Relaxed surfaces of WMoNiP3 (C2/m)

Miller indices refer to the conventional cell with roughly a = 12.7 Å, b = 3.3 Å, c = 8.5 Å, beta = 105.5°. A slab's termination, or an adsorbate's site, needn't be the most stable one. Unless it was free, the lattice is the bulk crystal's, which may come from another functional.

A (401) slab (8 Mo, 8 Ni, 24 P and 8 W atoms), relaxed in r2SCAN with the first 22 atoms held:
48
Lattice="3.2668 0 0 -1.6334 19.5491 0 0 0 26.8912" pbc="T T F"
Mo 0 13.241 11.432
Ni 0 0 11.626
Mo 1.633 6.308 11.82
P 1.633 4.045 12.634
P 1.633 17.182 12.636
W 1.633 9.281 12.751
P 0 11.129 12.772
Ni 0 15.526 12.942
P 1.633 0.375 13.112
W 0 2.223 13.132
P 0 7.459 13.25
P 1.633 13.871 13.247
Mo 0 5.196 14.064
Ni 1.633 11.504 14.258
Mo 0 17.812 14.451
P 1.633 9.137 15.268
P 0 15.549 15.265
W 1.633 1.236 15.383
P 0 3.083 15.404
Ni 0 7.481 15.574
P 0 11.879 15.743
W 1.633 13.727 15.764
P 0 0.511 7.327
P 1.633 16.41 7.782
W 0 18.23 8.022
Mo 1.633 1.577 8.826
Mo 1.633 14.457 9.327
P 1.633 12.114 9.871
P 0 5.504 10.082
W 1.633 17.344 10.1
P 0 19.194 10.175
Ni 1.633 3.961 10.418
P 1.633 8.513 10.417
P 0 2.373 10.521
W 0 10.277 10.594
P 0 15.499 10.623
P 1.633 18.966 15.752
P 1.633 5.867 15.94
Ni 1.633 3.672 16.654
Mo 1.633 16.803 16.771
Mo 0 9.848 16.982
Ni 1.633 19.542 17.807
P 1.633 1.593 17.909
W 0 12.721 17.943
P 1.633 14.492 18.093
P 0 17.887 18.38
P 1.633 10.862 18.492
Ni 0 15.711 18.712
